Relaxed structures: Li2TlI3

In Li2TlI3, one Tl atom in 4 was replaced by Mg, Cd or Hg. All runs used one cell of 24 atoms, in which the atoms and the lattice relaxed.

Cd substituting for Tl in Li2TlI3 (P-4m2), 1 in 4, spin-polarized, relaxed in r2SCAN:
{"group": "I-4m2", "cell": {"a": 8.678, "c": 21.815}, "sites": [["Cd", "2a", 0, 0, 0], ["I", "2c", 0, 0.5, 0.25], ["I", "2d", 0, 0.5, 0.75], ["I", "4e", 0, 0, 0.2521], ["I", "16j", 0.2465, 0.2472, 0.0933], ["Li", "8i", 0, 0.2478, 0.826], ["Li", "8i", 0, 0.2521, 0.328], ["Tl", "2b", 0, 0, 0.5], ["Tl", "4f", 0, 0.5, 0.5016]]}

Cd substituting for Tl in Li2TlI3 (P-4m2), 1 in 4, spin-polarized, relaxed in PBEsol:
{"group": "I-4m2", "cell": {"a": 8.488, "c": 21.609}, "sites": [["Cd", "2a", 0, 0, 0], ["I", "2c", 0, 0.5, 0.25], ["I", "2d", 0, 0.5, 0.75], ["I", "4e", 0, 0, 0.2523], ["I", "16j", 0.2464, 0.247, 0.0913], ["Li", "8i", 0, 0.2476, 0.8269], ["Li", "8i", 0, 0.2523, 0.3291], ["Tl", "2b", 0, 0, 0.5], ["Tl", "4f", 0, 0.5, 0.5012]]}

Hg substituting for Tl in Li2TlI3 (P-4m2), 1 in 4, spin-polarized, relaxed in r2SCAN:
24
Lattice="-8.9668 0 0 0 -9.0415 0.406 -4.4834 -5.0283 11.0237" pbc="T T T"
Tl -8.976 -5.09 0.596
Tl -4.492 -4.9 0.592
Tl -4.492 -9.312 1.009
I -6.662 -2.508 2.178
I -2.323 -2.508 2.178
I -6.672 -6.979 2.511
I -2.313 -6.979 2.511
Li -8.976 -2.383 3.717
Li -4.492 -2.446 3.954
Li -8.976 -6.934 4.097
Li -4.492 -6.86 4.243
I -8.976 -4.529 5.51
I -8.976 -9.172 5.694
I -4.492 -4.565 5.749
I -4.492 -9.11 5.874
Li -11.142 -4.398 7.243
Li -6.809 -4.398 7.243
Li -11.13 -9.18 7.387
Li -6.821 -9.18 7.387
I -10.797 -6.739 8.837
I -7.154 -6.739 8.837
I -11.204 -11.189 9.231
I -6.747 -11.189 9.231
Hg -4.492 -7.479 9.864

Hg substituting for Tl in Li2TlI3 (P-4m2), 1 in 4, spin-polarized, relaxed in PBEsol:
24
Lattice="-8.8273 0 0 0 -8.903 0.4271 -4.4136 -4.9847 10.851" pbc="T T T"
Tl -8.836 -4.946 0.648
Tl -4.422 -4.858 0.624
Tl -4.422 -0.303 0.65
I -6.555 -2.503 2.13
I -2.29 -2.503 2.13
I -6.573 -6.885 2.453
I -2.272 -6.885 2.453
Li -8.836 -2.365 3.651
Li -4.422 -2.443 3.896
Li -8.836 -6.826 4.033
Li -4.422 -6.755 4.171
I -8.836 -4.463 5.437
I -8.836 -9.036 5.612
I -4.422 -4.511 5.695
I -4.422 -8.975 5.796
Li -10.96 -4.34 7.17
Li -6.712 -4.34 7.17
Li -10.95 -9.042 7.302
Li -6.722 -9.042 7.302
I -10.584 -6.645 8.739
I -7.088 -6.645 8.739
I -11.045 -11.006 9.143
I -6.627 -11.006 9.143
Hg -4.422 -7.54 9.493
